Relaxed structures from a DFT study of the etch step (*Si)2(*SiCl)SnCl + HCl(g) → (*Si)(*SiCl)SnCl2 + *SiH (HCl breaking the Sn-Si back bond; Sn in place of the reacting Si atom) on Si(100)-(2×1), with one Cl on each dimer atom

They can include metastable forms, forms that only their symmetry keeps from distorting, and reference structures, such as a clean host or a free molecule. Many lattices were held, and may come from another functional. Learned potentials proposed many of the starting structures, and made any amorphous part.

A slab (9 Cl, 17 H, 55 Si and 1 Sn atoms), relaxed in r2SCAN+rVV10 with the first 32 atoms held:
82
Lattice="10.8715 0 0 0 10.8715 0 0 0 27.5" pbc="T T F"
H 0.805 0.805 6.004
H 6.24 0.804 6
H 1.913 1.913 6.004
H 7.35 1.914 6
H 3.523 3.523 6.004
H 8.958 3.522 6
H 4.63 4.63 6.004
H 10.068 4.632 6
H 0.804 6.24 6
H 6.241 6.241 6.004
H 1.914 7.35 6
H 7.348 7.348 6.004
H 3.522 8.958 6
H 8.959 8.959 6.004
H 4.632 10.068 6
H 10.066 10.066 6.004
Si 0 0 6.927
Si 5.436 0 6.927
Si 2.718 2.718 6.927
Si 8.154 2.718 6.927
Si 0 5.436 6.927
Si 5.436 5.436 6.927
Si 2.718 8.154 6.927
Si 8.154 8.154 6.927
Si 4.077 1.359 8.286
Si 9.513 1.359 8.286
Si 1.359 4.077 8.286
Si 6.795 4.077 8.286
Si 4.077 6.795 8.286
Si 9.513 6.795 8.286
Si 1.359 9.513 8.286
Si 6.795 9.513 8.286
Si 8.136 0.015 9.64
Si 5.445 2.708 9.646
Si 10.857 2.746 9.64
Si 8.176 5.417 9.639
Si 2.688 5.457 9.644
Si 0.025 8.121 9.642
Si 5.426 8.162 9.641
Si 2.734 10.86 9.634
Si 1.367 1.375 10.926
Si 4.056 4.084 10.938
Si 6.803 6.784 10.939
Si 9.512 9.492 10.918
Si 4.071 9.506 11.037
Si 6.801 1.372 11.054
Si 9.53 4.097 11.066
Si 1.343 6.773 11.09
Si 10.87 0 12.212
Si 2.697 2.74 12.286
Si 5.42 5.437 12.257
Si 8.18 8.127 12.27
Si 8.171 2.743 12.437
Si 2.707 8.16 12.433
Si 5.435 10.865 12.408
Si 10.846 5.439 12.531
Si 9.557 1.285 13.677
Si 4.042 1.4 13.678
Si 6.756 4.145 13.704
Si 4.172 6.824 13.699
Si 6.864 9.478 13.664
Si 1.293 9.574 13.679
Si 1.339 3.967 13.802
Si 9.443 6.86 13.837
Si 2.27 0.456 14.889
Si 0.499 2.082 14.908
Si 5.935 7.741 14.898
Si 10.36 8.746 14.935
Si 8.621 10.397 14.884
Si 5.115 3.042 14.953
Si 7.564 5.968 14.97
Sn 3.306 4.906 15.182
Cl 0.083 5.609 16.601
Cl 2.812 0.013 16.82
Cl 5.714 2.385 16.799
H 10.853 4.329 16.819
Cl 5.398 8.287 16.803
Cl 8.125 10.825 16.83
Cl 0.012 2.28 16.932
Cl 0.015 8.659 16.923
Cl 7.678 5.459 16.958
Cl 3.309 5.295 17.494

A slab (9 Cl, 17 H, 55 Si and 1 Sn atoms), relaxed in r2SCAN+rVV10 with the first 32 atoms held:
82
Lattice="10.8715 0 0 0 10.8715 0 0 0 27.5" pbc="T T F"
H 0.805 0.805 6.004
H 6.24 0.804 6
H 1.913 1.913 6.004
H 7.35 1.914 6
H 3.523 3.523 6.004
H 8.958 3.522 6
H 4.63 4.63 6.004
H 10.068 4.632 6
H 0.804 6.24 6
H 6.241 6.241 6.004
H 1.914 7.35 6
H 7.348 7.348 6.004
H 3.522 8.958 6
H 8.959 8.959 6.004
H 4.632 10.068 6
H 10.066 10.066 6.004
Si 0 0 6.927
Si 5.436 0 6.927
Si 2.718 2.718 6.927
Si 8.154 2.718 6.927
Si 0 5.436 6.927
Si 5.436 5.436 6.927
Si 2.718 8.154 6.927
Si 8.154 8.154 6.927
Si 4.077 1.359 8.286
Si 9.513 1.359 8.286
Si 1.359 4.077 8.286
Si 6.795 4.077 8.286
Si 4.077 6.795 8.286
Si 9.513 6.795 8.286
Si 1.359 9.513 8.286
Si 6.795 9.513 8.286
Si 8.13 0.023 9.64
Si 5.451 2.702 9.648
Si 10.858 2.736 9.64
Si 8.17 5.415 9.638
Si 2.697 5.456 9.642
Si 0.024 8.129 9.641
Si 5.419 8.168 9.64
Si 2.739 10.855 9.637
Si 1.368 1.362 10.929
Si 4.07 4.083 10.937
Si 6.79 6.785 10.931
Si 9.513 9.511 10.912
Si 6.792 1.362 11.074
Si 9.508 4.071 11.055
Si 1.362 6.79 11.076
Si 4.083 9.518 11.055
Si 10.867 0 12.233
Si 8.154 8.155 12.236
Si 2.718 2.725 12.267
Si 5.426 5.436 12.269
Si 2.72 8.176 12.448
Si 8.16 2.718 12.463
Si 10.849 5.432 12.45
Si 5.437 10.865 12.463
Si 9.559 1.271 13.718
Si 4.019 1.407 13.727
Si 1.322 3.961 13.708
Si 6.747 4.136 13.728
Si 4.193 6.836 13.71
Si 9.444 6.856 13.71
Si 6.885 9.467 13.718
Si 1.297 9.583 13.703
Si 2.21 0.497 14.935
Si 0.464 2.172 14.934
Si 7.655 5.946 14.939
Si 5.981 7.694 14.936
Si 10.391 8.638 14.915
Si 8.682 10.345 14.937
Si 5.081 3.073 14.998
Sn 3.224 4.93 15.133
Cl 5.713 2.439 16.842
Cl 0.041 8.121 16.833
Cl 10.862 2.699 16.861
Cl 8.136 5.454 16.875
Cl 5.436 8.169 16.86
Cl 8.241 10.775 16.895
Cl 2.693 10.866 16.863
Cl 2.663 5.4 17.371
H 2.847 7.488 18.563
Cl 2.822 8.371 19.498

A slab (9 Cl, 17 H, 55 Si and 1 Sn atoms), relaxed in r2SCAN+rVV10 with the first 32 atoms held:
82
Lattice="10.8715 0 0 0 10.8715 0 0 0 27.5" pbc="T T F"
H 0.805 0.805 6.004
H 6.24 0.804 6
H 1.913 1.913 6.004
H 7.35 1.914 6
H 3.523 3.523 6.004
H 8.958 3.522 6
H 4.63 4.63 6.004
H 10.068 4.632 6
H 0.804 6.24 6
H 6.241 6.241 6.004
H 1.914 7.35 6
H 7.348 7.348 6.004
H 3.522 8.958 6
H 8.959 8.959 6.004
H 4.632 10.068 6
H 10.066 10.066 6.004
Si 0 0 6.927
Si 5.436 0 6.927
Si 2.718 2.718 6.927
Si 8.154 2.718 6.927
Si 0 5.436 6.927
Si 5.436 5.436 6.927
Si 2.718 8.154 6.927
Si 8.154 8.154 6.927
Si 4.077 1.359 8.286
Si 9.513 1.359 8.286
Si 1.359 4.077 8.286
Si 6.795 4.077 8.286
Si 4.077 6.795 8.286
Si 9.513 6.795 8.286
Si 1.359 9.513 8.286
Si 6.795 9.513 8.286
Si 8.13 0.023 9.64
Si 5.451 2.702 9.647
Si 10.859 2.735 9.64
Si 8.171 5.414 9.637
Si 2.698 5.456 9.642
Si 0.025 8.129 9.641
Si 5.418 8.168 9.639
Si 2.739 10.855 9.638
Si 1.369 1.362 10.933
Si 4.07 4.082 10.936
Si 6.791 6.785 10.927
Si 9.513 9.511 10.911
Si 6.792 1.361 11.073
Si 9.509 4.069 11.054
Si 1.364 6.79 11.075
Si 4.083 9.517 11.055
Si 8.153 8.155 12.232
Si 10.869 10.869 12.235
Si 2.719 2.726 12.271
Si 5.428 5.435 12.265
Si 10.85 5.432 12.449
Si 2.723 8.174 12.449
Si 8.161 2.715 12.462
Si 5.437 10.864 12.463
Si 9.558 1.267 13.718
Si 4.021 1.404 13.729
Si 1.32 3.96 13.712
Si 6.747 4.133 13.724
Si 4.195 6.831 13.707
Si 9.441 6.853 13.702
Si 6.885 9.465 13.717
Si 1.296 9.576 13.706
Si 2.209 0.492 14.933
Si 0.463 2.168 14.933
Si 7.657 5.939 14.935
Si 5.984 7.689 14.934
Si 10.387 8.63 14.914
Si 8.681 10.341 14.937
Si 5.083 3.071 14.998
Sn 3.226 4.93 15.135
Cl 5.718 2.443 16.843
Cl 0.027 8.101 16.83
Cl 2.694 0.003 16.868
Cl 10.867 2.698 16.863
Cl 8.165 5.446 16.859
Cl 5.455 8.168 16.86
Cl 8.248 10.774 16.897
Cl 2.763 5.481 17.378
H 0.671 5.295 18.548
Cl 10.65 5.306 19.474

A slab (9 Cl, 17 H, 55 Si and 1 Sn atoms), relaxed in r2SCAN+rVV10 with the first 32 atoms held:
82
Lattice="10.8715 0 0 0 10.8715 0 0 0 27.5" pbc="T T F"
H 0.805 0.805 6.004
H 6.24 0.804 6
H 1.913 1.913 6.004
H 7.35 1.914 6
H 3.523 3.523 6.004
H 8.958 3.522 6
H 4.63 4.63 6.004
H 10.068 4.632 6
H 0.804 6.24 6
H 6.241 6.241 6.004
H 1.914 7.35 6
H 7.348 7.348 6.004
H 3.522 8.958 6
H 8.959 8.959 6.004
H 4.632 10.068 6
H 10.066 10.066 6.004
Si 0 0 6.927
Si 5.436 0 6.927
Si 2.718 2.718 6.927
Si 8.154 2.718 6.927
Si 0 5.436 6.927
Si 5.436 5.436 6.927
Si 2.718 8.154 6.927
Si 8.154 8.154 6.927
Si 4.077 1.359 8.286
Si 9.513 1.359 8.286
Si 1.359 4.077 8.286
Si 6.795 4.077 8.286
Si 4.077 6.795 8.286
Si 9.513 6.795 8.286
Si 1.359 9.513 8.286
Si 6.795 9.513 8.286
Si 2.729 0.008 9.633
Si 8.124 0.024 9.638
Si 5.443 2.702 9.649
Si 10.862 2.736 9.647
Si 2.697 5.45 9.648
Si 8.189 5.406 9.645
Si 0.027 8.112 9.637
Si 5.42 8.172 9.63
Si 6.797 6.785 10.908
Si 9.506 9.494 10.886
Si 1.37 1.38 10.955
Si 4.055 4.069 10.953
Si 4.09 9.551 11.018
Si 6.783 1.366 11.075
Si 9.539 4.069 11.085
Si 1.365 6.78 11.087
Si 5.43 5.44 12.237
Si 8.157 8.141 12.219
Si 10.849 10.852 12.199
Si 2.72 2.729 12.337
Si 2.723 8.227 12.386
Si 8.153 2.716 12.46
Si 0.024 5.411 12.522
Si 5.427 10.866 12.468
Si 4.187 6.876 13.614
Si 9.512 1.207 13.674
Si 6.741 4.159 13.706
Si 9.435 6.838 13.702
Si 6.862 9.43 13.694
Si 1.28 9.581 13.67
Si 4.005 1.378 13.779
Si 1.339 3.909 13.849
H 3.226 5.986 14.313
Si 0.357 2.094 14.947
Si 7.637 5.952 14.94
Si 5.952 7.679 14.941
Si 10.383 8.615 14.883
Si 8.661 10.289 14.925
Si 2.174 0.438 14.981
Si 5.183 3.009 15.02
Sn 3.045 4.294 15.848
Cl 6.13 2.192 16.643
Cl 10.374 2.71 16.715
Cl 10.82 8.085 16.814
Cl 2.691 10.476 16.783
Cl 8.065 5.487 16.893
Cl 5.614 8.293 16.863
Cl 8.349 10.633 16.923
Cl 2.917 6.292 17.054
Cl 2.689 2.854 17.682

A slab (9 Cl, 17 H, 55 Si and 1 Sn atoms), relaxed in r2SCAN+rVV10 with the first 32 atoms held:
82
Lattice="10.8715 0 0 0 10.8715 0 0 0 27.5" pbc="T T F"
H 0.805 0.805 6.004
H 6.24 0.804 6
H 1.913 1.913 6.004
H 7.35 1.914 6
H 3.523 3.523 6.004
H 8.958 3.522 6
H 4.63 4.63 6.004
H 10.068 4.632 6
H 0.804 6.24 6
H 6.241 6.241 6.004
H 7.348 7.348 6.004
H 1.914 7.35 6
H 3.522 8.958 6
H 8.959 8.959 6.004
H 4.632 10.068 6
H 10.066 10.066 6.004
Si 0 0 6.927
Si 5.436 0 6.927
Si 2.718 2.718 6.927
Si 8.154 2.718 6.927
Si 0 5.436 6.927
Si 5.436 5.436 6.927
Si 2.718 8.154 6.927
Si 8.154 8.154 6.927
Si 4.077 1.359 8.286
Si 9.513 1.359 8.286
Si 1.359 4.077 8.286
Si 6.795 4.077 8.286
Si 4.077 6.795 8.286
Si 9.513 6.795 8.286
Si 1.359 9.513 8.286
Si 6.795 9.513 8.286
Si 8.131 0.029 9.639
Si 10.853 2.735 9.631
Si 8.145 5.426 9.633
Si 2.704 5.457 9.647
Si 0.04 8.125 9.638
Si 5.419 8.163 9.647
Si 2.748 10.835 9.643
Si 5.452 2.711 9.65
Si 1.366 1.349 10.905
Si 9.528 9.515 10.889
Si 4.081 4.097 10.955
Si 9.473 4.066 11.019
Si 6.772 6.782 10.958
Si 6.788 1.37 11.076
Si 1.372 6.787 11.089
Si 4.085 9.487 11.086
Si 2.707 2.717 12.233
Si 8.171 8.172 12.206
Si 0.012 10.863 12.221
Si 5.423 5.431 12.342
Si 10.798 5.428 12.391
Si 5.437 0.001 12.462
Si 8.159 2.727 12.47
Si 2.742 8.129 12.523
Si 1.284 3.969 13.613
Si 9.602 1.297 13.693
Si 3.993 1.415 13.706
Si 9.445 6.87 13.678
Si 6.949 9.517 13.678
Si 1.314 9.587 13.706
Si 6.772 4.144 13.783
Si 4.247 6.818 13.854
H 2.205 4.933 14.265
Si 2.203 0.513 14.941
Si 0.481 2.205 14.945
Si 10.407 8.644 14.892
Si 8.736 10.372 14.924
Si 5.137 2.974 15.026
Si 7.712 5.975 14.984
Si 6.064 7.796 14.952
Sn 3.852 5.115 15.856
Cl 5.941 2.03 16.658
Cl 5.455 8.633 16.73
Cl 8.521 5.453 16.795
Cl 0.051 8.223 16.831
Cl 2.662 0.076 16.893
Cl 10.728 2.527 16.867
Cl 8.379 10.689 16.919
Cl 1.813 5.244 16.998
Cl 5.244 5.46 17.727
